Relaxed point defects in GeMg2Se4 (I-4)

Each is one defect in a periodic cell, named by the atoms that it adds and removes. Nearby atoms may have rearranged, and its site needn't be the most stable one. Unless it was free, the lattice is the bulk crystal's, which may come from another functional.

Se in place of one Mg atom (Ge8Mg15Se33, charge -2), relaxed in r2SCAN+rVV10:
56
Lattice="-11.2873 0 0 0 -11.2873 0 -5.6436 -5.6436 11.3328" pbc="T T T"
Ge -5.65 -11.299 0.036
Ge -5.648 -5.636 0.128
Mg -2.794 -8.518 0.154
Mg -8.513 -2.784 0.156
Se -9.823 -10.063 1.375
Se -1.317 -6.875 1.414
Se -9.979 -4.429 1.441
Se -1.454 -1.216 1.375
Se -4.207 -10.163 1.548
Se -7.142 -6.861 1.508
Se -4.15 -4.421 1.517
Se -7.089 -1.14 1.549
Mg -5.658 -8.493 2.819
Mg -5.626 -2.793 2.838
Mg -11.257 -8.523 2.854
Mg -11.314 -2.751 2.862
Se -9.557 -12.677 4.009
Se -13.026 -9.879 3.995
Se -9.634 -7.006 4.137
Se -4.056 -6.984 4.093
Se -7.245 -4.288 4.102
Se -12.955 -4.247 4.143
Se -4.052 -12.682 4.286
Se -7.257 -9.876 4.263
Ge -2.8 -8.464 5.479
Mg -5.652 -5.643 5.545
Ge -8.485 -2.804 5.492
Mg -11.291 -5.628 5.58
Ge -8.404 -8.353 5.669
Ge -2.901 -2.921 5.689
Mg -5.656 -11.274 5.785
Se -11.268 -11.281 6.888
Se -12.669 -7.27 7.004
Se -9.887 -4.012 7.012
Se -7.14 -12.931 7.091
Se -4.132 -9.64 7.078
Se -6.945 -7.149 7.116
Se -4.35 -4.155 7.12
Se -9.764 -9.25 7.348
Se -12.806 -13.351 7.365
Mg -8.909 -11.489 8.287
Mg -13.643 -11.089 8.259
Mg -14.118 -5.736 8.448
Mg -8.457 -5.568 8.453
Se -15.537 -12.502 9.702
Se -7.038 -10.058 9.71
Se -12.516 -15.578 9.854
Se -6.843 -15.436 9.87
Se -15.749 -7.129 9.878
Se -10.064 -7.015 9.855
Se -10.153 -12.829 10.095
Se -12.437 -9.737 10.083
Mg -14.119 -14.042 11.203
Ge -5.643 -11.285 11.189
Mg -8.45 -8.529 11.219
Ge -5.645 -5.632 11.292

Se in place of one Mg atom (Ge8Mg15Se33, charge -4), loosely relaxed in r2SCAN+rVV10:
56
Lattice="-11.2873 0 0 0 -11.2873 0 -5.6436 -5.6436 11.3328" pbc="T T T"
Ge -5.633 -11.183 0.027
Mg -8.592 -8.479 0.236
Mg -2.534 -8.484 0.286
Se -9.713 -4.333 1.256
Se -7.091 -1.253 1.336
Se -1.381 -1.296 1.327
Se -4.215 -4.451 1.375
Se -9.973 -10.121 1.548
Se -4.147 -10.121 1.545
Se -7.009 -6.835 1.466
Se -1.047 -6.907 1.601
Mg -5.698 -2.897 2.743
Mg -11.148 -2.794 2.696
Mg -5.504 -8.38 2.922
Se -12.537 -9.569 3.508
Se -3.973 -12.815 4.034
Se -9.573 -7.241 3.971
Se -4.051 -6.71 4.041
Se -12.768 -4.289 4.005
Se -9.664 -12.589 4.132
Se -7.075 -9.918 4.209
Se -7.322 -4.228 4.169
Mg -11.464 -10.995 5.323
Se -2.814 -9.85 5.337
Mg -11.122 -5.782 5.389
Ge -13.967 -2.886 5.499
Ge -8.495 -14.035 5.608
Mg -5.355 -11.237 5.639
Ge -8.415 -8.452 5.553
Mg -5.649 -5.596 5.614
Ge -3.489 -7.717 6.353
Se -12.54 -12.902 6.898
Se -6.977 -12.885 7.004
Se -9.866 -9.707 6.994
Se -9.912 -4.077 6.971
Se -4.143 -3.951 7.033
Se -7.034 -7.245 7.102
Se -12.427 -7.015 7.123
Se -4.635 -9.98 7.656
Mg -14.105 -11.476 8.376
Mg -8.438 -11.322 8.403
Mg -8.476 -5.603 8.437
Mg -13.935 -5.522 8.427
Se -12.366 -10.038 9.687
Se -15.651 -6.995 9.7
Se -6.846 -15.527 9.867
Se -15.675 -12.8 9.927
Se -6.975 -9.867 9.898
Se -10.107 -6.976 9.865
Se -12.538 -15.343 10.001
Se -9.842 -12.851 9.961
Mg -13.997 -8.481 11.016
Ge -11.208 -11.402 11.263
Ge -16.92 -11.286 11.313
Mg -8.53 -8.448 11.286
Ge -16.818 -5.657 11.305

Se in place of one Mg atom (Ge8Mg15Se33, charge +1, atomic moments summing to 0.6 μB), relaxed in r2SCAN+rVV10:
56
Lattice="-11.2873 0 0 0 -11.2873 0 -5.6436 -5.6436 11.3328" pbc="T T T"
Ge -5.671 -11.288 0.006
Mg -2.86 -8.569 0.001
Ge -5.642 -5.662 0.012
Mg -8.446 -2.859 0.005
Mg -2.867 -2.807 0.019
Se -9.758 -10.233 1.36
Se -4.232 -10.135 1.503
Se -7.088 -6.842 1.471
Se -1.486 -6.809 1.47
Se -9.863 -4.468 1.489
Se -4.185 -4.489 1.489
Se -7.098 -1.207 1.476
Se -1.448 -1.196 1.477
Se -10.975 -8.23 2.477
Mg -5.655 -8.468 2.85
Mg -5.619 -2.817 2.85
Mg -11.29 -2.817 2.856
Se -9.673 -12.663 4.211
Se -4.003 -12.643 4.223
Se -13.012 -9.914 4.198
Se -7.3 -9.898 4.21
Se -4.038 -7.027 4.213
Se -12.944 -4.244 4.196
Se -7.273 -4.232 4.211
Se -9.529 -6.895 4.278
Ge -14.107 -14.096 5.689
Ge -8.49 -14.102 5.682
Mg -11.313 -11.262 5.66
Mg -5.673 -11.296 5.692
Ge -8.434 -8.478 5.724
Ge -2.869 -8.473 5.689
Mg -11.355 -5.636 5.693
Mg -5.641 -5.621 5.683
Se -9.927 -9.632 7.142
Se -12.675 -7.316 7.141
Se -9.927 -4.02 7.135
Se -12.663 -12.913 7.153
Se -7.043 -12.94 7.159
Se -4.295 -9.665 7.168
Se -7.005 -7.264 7.17
Se -4.257 -3.995 7.155
Mg -14.121 -11.297 8.505
Mg -8.491 -11.296 8.485
Mg -14.102 -5.655 8.482
Mg -8.495 -5.65 8.496
Se -12.475 -15.501 9.843
Se -15.726 -7.139 9.831
Se -6.825 -15.516 9.858
Se -15.792 -12.718 9.874
Se -10.071 -12.738 9.896
Se -12.465 -9.877 9.864
Se -6.891 -9.822 9.861
Se -10.126 -7.075 9.871
Mg -14.084 -14.077 11.284
Ge -5.646 -11.215 11.295
Ge -5.683 -5.743 11.27

Se in place of one Mg atom (Ge8Mg15Se33, charge -1, atomic moments summing to 0.6 μB), loosely relaxed in r2SCAN+rVV10:
56
Lattice="-11.2873 0 0 0 -11.2873 0 -5.6436 -5.6436 11.3328" pbc="T T T"
Ge -5.685 -11.282 0.014
Ge -5.642 -5.67 0.042
Mg -2.768 -8.515 0.175
Se -9.818 -10.098 1.435
Se -9.895 -4.391 1.435
Se -1.438 -1.209 1.412
Se -4.234 -10.171 1.535
Se -7.129 -6.84 1.47
Se -1.337 -6.837 1.483
Se -4.194 -4.441 1.471
Se -7.118 -1.216 1.47
Mg -5.644 -8.457 2.809
Mg -5.641 -2.806 2.805
Mg -11.264 -8.527 2.875
Mg -11.284 -2.746 2.868
Se -13.094 -9.853 3.974
Se -9.628 -7.004 4.143
Se -4.087 -6.933 4.12
Se -7.324 -4.214 4.114
Se -4.036 -12.694 4.222
Se -7.253 -9.869 4.216
Se -12.917 -4.252 4.155
Se -9.686 -12.596 4.266
Ge -2.834 -8.437 5.485
Ge -8.474 -14.082 5.627
Ge -8.344 -8.327 5.641
Mg -11.273 -5.643 5.617
Mg -5.685 -5.565 5.554
Mg -5.647 -11.277 5.706
Ge -2.884 -2.902 5.651
Se -11.05 -11.406 6.647
Se -12.672 -7.3 7.018
Se -7.051 -12.926 7.133
Se -4.201 -9.628 7.058
Se -6.923 -7.128 7.117
Se -4.317 -4.095 7.119
Se -9.89 -4.023 7.093
Se -12.768 -13.238 7.296
Se -9.689 -9.299 7.292
Mg -8.731 -11.435 8.372
Mg -13.988 -11.237 8.366
Mg -14.121 -5.731 8.431
Mg -8.451 -5.601 8.505
Se -12.542 -15.551 9.84
Se -15.679 -12.609 9.803
Se -6.978 -9.972 9.77
Se -15.761 -7.119 9.843
Se -6.835 -15.465 9.902
Se -12.423 -9.861 9.869
Se -10.102 -7.037 9.862
Se -10.093 -12.843 10.037
Mg -14.138 -14.082 11.266
Ge -5.666 -11.246 11.276
Mg -14.101 -8.483 11.309
Mg -8.465 -8.495 11.264
Ge -16.909 -5.649 11.317

Se in place of one Mg atom (Ge8Mg15Se33, charge -3, atomic moments summing to 0.6 μB), loosely relaxed in r2SCAN+rVV10:
56
Lattice="-11.2873 0 0 0 -11.2873 0 -5.6436 -5.6436 11.3328" pbc="T T T"
Ge -5.629 -11.18 0.046
Mg -2.562 -8.457 0.214
Mg -8.626 -8.438 0.154
Se -9.743 -4.337 1.288
Se -1.406 -1.315 1.306
Se -4.196 -4.498 1.398
Se -7.068 -1.224 1.392
Se -9.938 -10.141 1.495
Se -4.148 -10.083 1.534
Se -7.051 -6.825 1.455
Se -1.058 -6.915 1.551
Mg -5.689 -2.925 2.747
Mg -11.191 -2.801 2.722
Mg -5.56 -8.386 2.886
Se -12.287 -9.702 3.393
Se -9.584 -7.191 4.024
Se -4.011 -12.841 4.086
Se -9.645 -12.615 4.129
Se -4.103 -6.75 4.128
Se -12.796 -4.298 4.061
Se -7.104 -9.901 4.225
Se -7.33 -4.246 4.169
Se -2.655 -9.966 5.102
Mg -11.376 -11.054 5.36
Mg -11.147 -5.774 5.455
Ge -8.486 -14.048 5.608
Ge -8.423 -8.427 5.578
Ge -13.987 -2.888 5.554
Mg -5.397 -11.232 5.65
Mg -5.698 -5.552 5.673
Ge -3.331 -7.949 6.185
Se -12.554 -12.906 6.952
Se -6.981 -12.899 7.029
Se -9.873 -9.684 7.018
Se -9.916 -4.051 7.003
Se -7.043 -7.227 7.136
Se -4.155 -3.973 7.085
Se -12.506 -7.089 7.178
Se -4.573 -9.761 7.562
Mg -14.068 -11.348 8.348
Mg -8.459 -11.323 8.403
Mg -8.488 -5.59 8.461
Mg -13.961 -5.52 8.5
Se -12.363 -9.965 9.732
Se -15.659 -7.027 9.727
Se -6.831 -15.512 9.844
Se -15.682 -12.701 9.837
Se -6.954 -9.864 9.849
Se -9.895 -12.829 9.932
Se -10.124 -6.972 9.874
Se -12.515 -15.344 10.001
Mg -14.003 -8.454 11.105
Ge -11.232 -11.392 11.269
Ge -5.64 -11.259 11.297
Mg -8.537 -8.487 11.263
Ge -16.854 -5.662 11.288

Mg in place of one Se atom (Ge8Mg17Se31, charge +2), loosely relaxed in r2SCAN+rVV10:
56
Lattice="-11.2873 0 0 0 -11.2873 0 -5.6436 -5.6436 11.3328" pbc="T T T"
Ge -10.975 -11.271 0.333
Se -1.535 -6.754 1.346
Se -7.068 -1.304 1.321
Se -7.036 -6.746 1.438
Se -4.155 -4.345 1.435
Se -4.228 -10.16 1.451
Se -9.849 -4.517 1.453
Se -1.398 -1.218 1.549
Mg -8.958 -11.187 2.39
Mg -5.628 -8.442 2.718
Mg -11.433 -3.006 2.795
Mg -5.608 -2.821 2.862
Mg -11.71 -7.986 3.195
Se -7.371 -9.838 4.081
Se -4.046 -7.023 4.13
Se -7.322 -4.218 4.142
Se -3.982 -12.686 4.199
Se -12.991 -9.907 4.159
Se -9.695 -6.915 4.217
Se -9.889 -12.772 4.253
Se -12.943 -4.352 4.341
Mg -5.648 -11.272 5.567
Ge -2.889 -8.439 5.645
Mg -5.686 -5.65 5.61
Ge -8.399 -14.094 5.693
Mg -11.442 -11.279 5.728
Ge -8.583 -8.416 5.675
Ge -2.894 -2.874 5.723
Mg -11.26 -5.566 5.882
Se -6.994 -12.836 7.083
Se -9.96 -9.673 7.105
Se -4.37 -9.595 7.067
Se -12.719 -7.324 7.142
Se -7.046 -7.311 7.081
Se -12.749 -12.95 7.199
Se -4.359 -4.053 7.158
Se -9.767 -3.956 7.241
Mg -14.198 -11.201 8.395
Mg -8.495 -11.295 8.487
Mg -14.256 -5.762 8.495
Mg -8.255 -5.595 8.614
Se -12.51 -15.605 9.747
Se -15.77 -12.706 9.781
Se -12.445 -9.882 9.776
Se -6.842 -9.846 9.792
Se -10.046 -7.062 9.785
Se -10.105 -12.744 9.876
Se -15.809 -7.136 9.935
Se -6.626 -15.551 10.088
Mg -13.627 -13.598 10.785
Mg -14.163 -8.603 11.194
Ge -11.236 -5.635 11.227
Mg -8.414 -14.19 11.296
Ge -5.648 -11.261 11.27
Ge -11.195 -11.206 11.314
Mg -8.37 -8.379 11.299

Mg in place of one Se atom (Ge8Mg17Se31, charge +4), loosely relaxed in r2SCAN+rVV10:
56
Lattice="-11.2873 0 0 0 -11.2873 0 -5.6436 -5.6436 11.3328" pbc="T T T"
Ge -5.589 -5.515 0.062
Se -1.524 -6.881 1.286
Se -7.038 -1.375 1.302
Se -4.231 -10.166 1.446
Se -7.088 -6.75 1.428
Se -9.895 -4.564 1.509
Se -4.127 -4.421 1.545
Se -1.429 -1.105 1.459
Mg -5.551 -8.342 2.678
Mg -11.372 -2.925 2.761
Mg -5.571 -2.839 2.923
Mg -8.303 -11.402 3.019
Mg -11.754 -7.989 3.251
Se -3.989 -6.96 4.143
Se -7.389 -4.18 4.135
Se -3.997 -12.611 4.218
Se -13.028 -9.917 4.21
Se -9.67 -6.941 4.183
Se -12.958 -4.233 4.246
Se -9.937 -12.711 4.343
Se -7.102 -9.692 4.306
Mg -5.707 -5.615 5.563
Ge -8.447 -14.11 5.741
Ge -2.884 -14.095 5.704
Ge -8.59 -8.362 5.735
Ge -2.911 -8.42 5.665
Mg -5.564 -11.286 5.772
Mg -11.475 -11.177 5.831
Mg -11.305 -5.546 5.751
Se -12.688 -7.296 7.103
Se -7.073 -7.209 7.102
Se -4.371 -4.001 7.092
Se -12.785 -12.901 7.249
Se -7.035 -12.886 7.158
Se -9.942 -9.621 7.171
Se -4.383 -9.49 7.173
Se -9.97 -3.873 7.202
Mg -14.185 -5.649 8.335
Mg -14.25 -11.146 8.432
Mg -8.564 -5.623 8.407
Mg -8.517 -11.291 8.509
Se -12.441 -15.659 9.698
Se -6.787 -15.5 9.737
Se -15.701 -12.762 9.811
Se -6.823 -9.882 9.826
Se -12.468 -9.846 9.818
Se -15.686 -7.175 9.804
Se -10.052 -7.14 9.837
Se -10.207 -12.694 9.889
Mg -13.286 -13.43 10.508
Ge -5.998 -6.014 10.907
Mg -8.535 -14.196 11.242
Ge -11.223 -5.654 11.222
Ge -5.629 -11.344 11.271
Mg -14.184 -8.7 11.309
Mg -8.451 -8.531 11.311

Mg in place of one Se atom (Ge8Mg17Se31, charge +3, atomic moments summing to 0.5 μB), loosely relaxed in r2SCAN+rVV10:
56
Lattice="-11.2873 0 0 0 -11.2873 0 -5.6436 -5.6436 11.3328" pbc="T T T"
Ge -5.582 -5.51 0.054
Se -1.517 -6.828 1.31
Se -7.052 -1.369 1.296
Se -7.094 -6.77 1.383
Se -4.24 -10.174 1.454
Se -9.876 -4.536 1.481
Se -4.126 -4.375 1.502
Se -1.449 -1.175 1.515
Mg -5.586 -8.362 2.663
Mg -11.424 -2.959 2.761
Mg -8.493 -11.345 2.854
Mg -5.578 -2.829 2.909
Mg -11.711 -8.002 3.208
Se -4.02 -6.97 4.117
Se -7.352 -4.205 4.145
Se -3.99 -12.649 4.246
Se -13.013 -9.916 4.167
Se -7.185 -9.735 4.235
Se -9.678 -6.929 4.207
Se -9.93 -12.76 4.331
Se -12.953 -4.282 4.309
Ge -2.903 -8.421 5.624
Mg -5.697 -5.633 5.597
Ge -8.422 -14.127 5.74
Ge -2.895 -14.14 5.744
Mg -5.604 -11.285 5.708
Ge -8.59 -8.376 5.729
Mg -11.475 -11.213 5.79
Mg -11.29 -5.56 5.816
Se -7.016 -12.88 7.138
Se -9.947 -9.656 7.148
Se -4.387 -9.505 7.109
Se -12.699 -7.329 7.099
Se -7.07 -7.247 7.111
Se -4.359 -4.048 7.153
Se -9.895 -3.918 7.236
Se -12.787 -12.9 7.258
Mg -14.263 -11.13 8.415
Mg -14.239 -5.773 8.419
Mg -8.517 -11.322 8.504
Mg -8.446 -5.622 8.535
Se -12.46 -15.703 9.68
Se -15.674 -12.761 9.801
Se -12.465 -9.855 9.805
Se -6.818 -9.91 9.802
Se -15.821 -7.2 9.829
Se -10.051 -7.154 9.829
Se -6.769 -15.51 9.873
Se -10.191 -12.716 9.912
Mg -13.216 -13.41 10.408
Mg -14.215 -8.641 11.227
Ge -11.217 -5.663 11.215
Mg -8.478 -14.208 11.271
Ge -16.89 -11.343 11.261
Mg -8.363 -8.464 11.296
Ge -16.901 -5.717 11.331

Ge in place of one Se atom (Ge9Mg16Se31, charge -2), loosely relaxed in r2SCAN+rVV10:
56
Lattice="-11.2873 0 0 0 -11.2873 0 -5.6436 -5.6436 11.3328" pbc="T T T"
Ge -11.243 -5.695 0.002
Ge -5.654 -5.683 0.021
Mg -8.482 -2.815 0.005
Ge -11.322 -11.301 0.137
Mg -8.366 -8.707 0.216
Se -1.651 -1.347 1.325
Se -4.172 -10.089 1.442
Se -1.472 -6.802 1.442
Se -7.016 -1.2 1.439
Se -7.054 -6.878 1.5
Se -9.858 -4.45 1.487
Se -4.213 -4.486 1.468
Ge -9.971 -10.136 1.747
Mg -11.303 -2.669 2.701
Mg -5.537 -8.414 2.858
Mg -5.645 -2.857 2.852
Mg -11.376 -8.348 2.954
Se -9.758 -12.029 3.405
Se -3.998 -12.684 4.191
Se -13.051 -9.775 4.215
Se -7.165 -9.829 4.228
Se -12.753 -4.202 4.227
Se -7.289 -4.194 4.197
Se -9.675 -6.958 4.301
Se -4.052 -6.939 4.325
Mg -11.236 -11.223 5.356
Ge -14.039 -14.092 5.642
Ge -8.724 -13.922 5.552
Mg -5.65 -11.352 5.719
Ge -8.436 -8.439 5.677
Mg -5.74 -5.511 5.712
Ge -2.909 -8.443 5.775
Mg -11.258 -5.604 5.859
Se -12.558 -12.828 6.998
Se -9.875 -9.747 7.044
Se -7.01 -12.973 7.112
Se -4.284 -9.742 7.221
Se -12.71 -7.297 7.225
Se -6.988 -7.298 7.171
Se -4.171 -3.971 7.15
Se -9.847 -4.079 7.274
Mg -8.427 -11.386 8.427
Mg -14.076 -11.394 8.512
Mg -8.44 -5.69 8.544
Mg -14.153 -5.671 8.59
Se -6.795 -9.958 9.803
Se -10.123 -7.152 9.81
Se -12.45 -15.512 9.855
Se -6.818 -15.548 9.861
Se -10.096 -12.731 9.867
Se -12.506 -9.901 9.889
Se -15.781 -7.116 9.898
Se -15.623 -12.846 10.001
Mg -8.505 -8.627 11.204
Mg -8.408 -14.14 11.28
Ge -11.233 -5.671 11.293

Ge in place of one Se atom (Ge9Mg16Se31, charge -1, atomic moments summing to 0.5 μB), loosely relaxed in r2SCAN+rVV10:
56
Lattice="-11.2873 0 0 0 -11.2873 0 -5.6436 -5.6436 11.3328" pbc="T T T"
Ge -11.273 -5.653 0.002
Ge -5.632 -5.685 0.032
Ge -11.3 -0.137 0.05
Mg -8.442 -8.511 0.215
Se -1.644 -1.33 1.315
Se -4.189 -10.096 1.442
Se -1.432 -6.873 1.431
Se -7.07 -1.179 1.432
Se -7.047 -6.831 1.549
Se -4.21 -4.462 1.475
Se -9.873 -4.443 1.495
Ge -9.906 -10.33 1.739
Mg -11.338 -2.689 2.724
Mg -5.549 -8.433 2.862
Mg -5.66 -2.828 2.858
Mg -11.3 -8.321 2.975
Se -9.793 -12.081 3.548
Se -3.982 -12.677 4.184
Se -7.164 -9.863 4.235
Se -12.995 -9.788 4.182
Se -12.773 -4.222 4.223
Se -7.315 -4.153 4.207
Se -9.604 -6.972 4.282
Se -4.04 -6.941 4.281
Mg -11.276 -11.215 5.477
Ge -8.703 -13.901 5.6
Ge -14.053 -2.821 5.641
Mg -5.63 -11.363 5.726
Ge -8.408 -8.463 5.695
Ge -2.872 -8.417 5.723
Mg -5.739 -5.517 5.677
Mg -11.225 -5.595 5.815
Se -12.574 -12.872 7.031
Se -7 -12.965 7.149
Se -9.867 -9.72 7.085
Se -4.196 -3.981 7.137
Se -4.235 -9.72 7.168
Se -12.673 -7.287 7.181
Se -6.964 -7.297 7.163
Se -9.855 -4.068 7.274
Mg -14.066 -11.376 8.497
Mg -8.436 -11.382 8.456
Mg -14.146 -5.674 8.54
Mg -8.434 -5.693 8.523
Se -6.831 -9.921 9.817
Se -15.744 -7.187 9.835
Se -10.179 -7.09 9.805
Se -6.774 -15.583 9.856
Se -12.574 -15.471 9.92
Se -10.096 -12.754 9.882
Se -12.478 -9.915 9.885
Se -15.672 -12.793 9.967
Mg -8.564 -8.583 11.191
Ge -11.286 -16.911 11.302
Mg -8.404 -14.179 11.264
Mg -14.104 -8.5 11.325

Ge in place of one Mg atom (Ge17Mg31Se64, charge +2), relaxed in r2SCAN+rVV10:
112
Lattice="11.2873 11.2873 0 -11.2873 11.2873 0 0 11.2873 11.3328" pbc="T T T"
Ge 0.104 5.658 0.014
Mg -2.837 8.494 0.016
Ge 0.007 11.294 0.002
Ge 5.617 11.267 0.001
Ge 11.179 11.26 0.018
Mg 8.393 14.045 0.018
Mg -2.805 14.114 0.003
Mg 2.809 14.103 0.003
Mg -8.383 14.171 0.008
Ge -0.014 16.917 0.002
Ge 5.637 16.918 0
Mg 2.844 19.715 0.012
Se -4.198 6.817 1.463
Se 1.46 6.858 1.509
Se -7.099 10.108 1.466
Se -1.452 10.123 1.464
Se 4.18 10.1 1.486
Se -4.196 12.465 1.458
Se 1.436 12.472 1.477
Se 7.033 12.461 1.496
Se -1.449 15.749 1.484
Se -7.046 15.759 1.495
Se 4.182 15.755 1.466
Se -4.195 18.119 1.481
Se 1.438 18.098 1.458
Se -1.474 21.364 1.522
Se -1.369 4.372 1.581
Se -9.925 12.568 1.566
Ge -0.001 2.822 2.833
Mg -0.007 8.525 2.835
Mg 5.639 8.467 2.821
Mg -5.591 14.119 2.826
Mg -0.001 14.114 2.832
Mg 5.587 14.11 2.829
Mg 0.005 19.701 2.836
Mg 5.645 19.756 2.842
Se -7.25 12.642 4.147
Se -9.737 15.472 4.084
Se 7.26 15.578 4.146
Se -1.543 24.033 4.098
Se -1.646 7.073 4.17
Se -4.003 9.923 4.177
Se 1.652 9.92 4.198
Se -1.634 12.669 4.187
Se 3.992 12.668 4.207
Se -3.982 15.551 4.198
Se 1.646 15.552 4.181
Se -7.288 18.302 4.204
Se -1.64 18.298 4.205
Se 4.014 18.3 4.182
Se 1.657 21.149 4.163
Se -3.994 21.198 4.196
Mg -0.061 5.717 5.647
Mg 5.611 11.264 5.647
Mg -5.61 16.944 5.648
Mg 0.065 22.492 5.648
Ge 2.837 25.281 5.647
Ge -2.842 8.488 5.666
Ge 2.812 8.467 5.667
Mg -5.622 11.275 5.675
Mg -0.002 11.301 5.659
Ge -2.813 14.095 5.665
Ge 2.808 14.115 5.665
Ge 8.439 14.211 5.65
Mg 0.008 16.914 5.66
Mg 5.627 16.945 5.676
Ge -2.82 19.74 5.667
Ge 2.838 19.725 5.666
Se -7.1 15.314 7.045
Se -1.394 9.669 7.128
Se -4.277 12.942 7.141
Se 1.373 12.932 7.144
Se -1.383 15.288 7.137
Se 4.264 15.282 7.134
Se -9.918 18.55 7.121
Se 1.383 18.555 7.134
Se 7.032 18.56 7.137
Se -1.384 20.954 7.115
Se 4.242 20.952 7.129
Se -4.206 24.185 7.055
Se 1.34 24.199 7.109
Se -1.359 26.595 7.102
Se -4.256 18.572 7.156
Se -7.045 20.93 7.151
Mg -2.834 11.306 8.484
Mg 2.819 11.315 8.485
Mg -2.82 16.908 8.487
Mg 2.834 16.926 8.483
Mg -2.798 22.579 8.51
Mg 2.808 22.569 8.512
Mg -2.811 28.236 8.513
Mg 2.796 28.217 8.509
Se -6.814 18.354 9.84
Se -4.459 21.146 9.847
Se -1.189 12.759 9.89
Se -4.432 15.486 9.885
Se 1.202 15.46 9.889
Se -1.203 18.304 9.943
Se 4.456 18.36 9.859
Se 1.173 21.13 9.861
Se 6.845 21.152 9.867
Se -6.836 24.017 9.873
Se -1.176 24.016 9.855
Se 4.45 24.009 9.862
Se -4.439 26.787 9.867
Se 1.181 26.777 9.859
Se -1.164 29.668 9.857
Se -10.071 21.202 9.95
Mg 8.454 19.732 11.321
Mg 2.837 19.772 11.316
Ge -5.639 22.573 11.332
Ge -5.621 28.233 11.331

One Mg vacancy (Ge16Mg31Se64, charge -2), relaxed in r2SCAN+rVV10:
111
Lattice="11.2873 11.2873 0 -11.2873 11.2873 0 0 11.2873 11.3328" pbc="T T T"
Ge -0.017 5.628 0.008
Mg -8.478 14.097 0.028
Ge 0.014 16.939 0.009
Ge 5.643 16.927 -0.001
Mg -2.806 19.756 0.028
Ge -0.003 22.568 0.03
Mg 8.483 14.102 0.059
Mg 2.81 19.756 0.06
Se 1.434 6.848 1.446
Se -4.205 6.862 1.436
Se -1.436 10.09 1.446
Se -4.21 12.49 1.448
Se 1.426 12.486 1.442
Se -1.444 15.726 1.449
Se 4.195 15.717 1.441
Se -1.402 4.428 1.513
Se -7.077 10.116 1.494
Se 4.199 10.085 1.452
Se -9.868 12.482 1.491
Se 7.063 12.46 1.485
Se -7.079 15.738 1.479
Se -4.222 18.12 1.472
Se 1.39 18.15 1.511
Se -1.434 21.378 1.496
Mg -0.003 8.466 2.817
Mg 5.638 8.476 2.842
Mg -5.642 14.101 2.844
Mg 0.001 14.116 2.818
Mg 5.648 14.125 2.842
Mg 5.635 19.745 2.842
Mg 0.026 19.83 2.968
Mg -0.033 25.324 2.966
Se -1.617 7.036 4.201
Se -4.012 9.904 4.198
Se 1.625 9.9 4.191
Se -7.257 12.71 4.228
Se -1.613 12.674 4.197
Se 4.022 12.67 4.202
Se -9.635 15.536 4.197
Se -3.988 15.536 4.176
Se 1.629 15.54 4.196
Se 7.232 15.586 4.201
Se -7.291 18.322 4.181
Se -1.645 18.319 4.199
Se 4.062 18.28 4.209
Se -4.022 21.15 4.216
Se 1.689 21.231 4.216
Se -1.686 23.915 4.218
Ge 8.468 14.076 5.59
Mg -5.641 16.928 5.632
Ge 2.813 19.778 5.595
Ge -2.823 8.463 5.663
Ge 2.817 8.46 5.666
Mg 0.003 11.284 5.665
Ge -2.821 14.102 5.666
Ge 2.82 14.1 5.663
Mg 5.645 16.929 5.695
Mg -0.005 16.964 5.659
Ge -2.796 19.751 5.734
Mg -5.605 22.579 5.669
Mg 5.611 22.565 5.672
Ge 2.79 25.385 5.74
Mg 0.01 28.181 5.658
Se -1.393 9.668 7.133
Se -4.258 12.911 7.134
Se 1.382 12.906 7.137
Se -6.994 15.347 7.122
Se -1.389 15.304 7.126
Se 4.247 15.278 7.147
Se -4.302 18.516 7.126
Se 1.418 18.547 7.111
Se -9.909 18.558 7.131
Se -1.345 20.883 7.106
Se 4.248 20.925 7.131
Se -7.039 20.951 7.127
Se -4.256 24.222 7.132
Se 1.339 24.262 7.12
Se -1.427 26.599 7.102
Se 7.031 18.581 7.152
Mg -2.744 22.547 8.358
Mg 2.751 22.609 8.365
Mg -8.453 16.929 8.488
Mg -2.834 16.942 8.487
Mg 2.813 16.928 8.486
Mg 8.474 16.935 8.484
Mg -8.463 22.575 8.512
Mg 8.462 22.581 8.512
Se -1.166 18.359 9.836
Se -4.417 21.181 9.818
Se 1.204 21.15 9.839
Se -1.189 24.001 9.832
Se 4.435 23.974 9.817
Se 1.179 26.795 9.844
Se -1.193 12.718 9.883
Se -4.421 15.489 9.895
Se 1.208 15.492 9.881
Se -6.853 18.376 9.889
Se 4.458 18.357 9.852
Se -10.083 21.143 9.888
Se 6.853 21.137 9.884
Se -6.843 24.012 9.878
Se -4.447 26.789 9.856
Se -1.198 29.656 9.875
Mg -2.814 19.766 11.269
Mg 2.817 19.763 11.3
Ge -5.635 22.553 11.321
Ge -0.001 22.57 11.299
Ge 5.63 22.585 11.321
Mg -2.812 25.378 11.299
Mg 2.819 25.381 11.272
Ge -5.647 28.21 11.331
